Relaxed point defects in Sc2Hf3N6 (C2/m)

Each is one defect in a periodic cell, named by the atoms that it adds and removes. Nearby atoms may have rearranged, and its site needn't be the most stable one. Unless it was free, the lattice is the bulk crystal's, which may come from another functional.

One interstitial He atom (HeHf15N30Sc10), relaxed in r2SCAN with the lattice free:
56
Lattice="7.4069 0 -5.192 -6.4852 4.7915 -5.1976 -5.5636 19.1661 -15.5871" pbc="T T T"
N -1.917 20.853 -22.189
He -0.919 19.139 -20.797
Sc -3.699 20.773 -20.8
N 0.078 17.425 -19.404
N -2.882 19.139 -19.373
N -5.484 20.844 -19.416
Hf 0.93 15.902 -18.193
Hf -1.846 17.583 -18.194
Hf -4.623 19.139 -18.201
Hf -7.4 20.695 -18.207
N 1.973 14.347 -17.011
N -0.983 16.049 -16.982
N -3.761 17.434 -16.985
N -6.363 19.139 -17.028
Sc -2.769 12.718 -15.605
Sc 2.786 12.714 -15.602
Sc -2.769 15.977 -15.605
Sc -5.546 17.505 -15.601
N -1.777 11.257 -14.222
N 3.781 11.258 -14.215
N -4.555 12.646 -14.222
N 1.002 12.642 -14.218
N -7.508 14.347 -14.187
N -1.949 14.347 -14.188
N -4.555 16.049 -14.222
Hf -0.915 9.556 -13.004
Hf -3.692 11.111 -13.01
Hf 1.862 11.111 -13.003
Hf -6.476 12.793 -13.001
Hf -0.915 12.791 -13.01
Hf -3.701 14.347 -13.017
N -0.055 7.854 -11.791
N -2.659 9.556 -11.824
N 2.897 9.556 -11.82
N -5.612 11.257 -11.79
N -0.055 11.258 -11.791
N -8.39 12.646 -11.79
N -2.838 12.633 -11.799
Sc 0.939 6.398 -10.404
Sc -1.841 7.931 -10.407
Sc -7.398 11.185 -10.407
Sc -1.841 11.181 -10.407
N 1.752 4.764 -8.994
N -0.843 6.478 -9.015
N -3.626 7.854 -9.023
N -6.578 9.556 -8.993
Hf 2.793 3.21 -7.812
Hf 0.018 4.764 -7.798
Hf -2.768 6.321 -7.804
Hf -5.545 8.001 -7.811
Hf -2.769 9.556 -7.812
N 0.873 3.063 -6.592
N -1.732 4.764 -6.626
N -4.683 6.47 -6.595
Sc -0.913 3.135 -5.21
N -2.698 3.063 -3.832
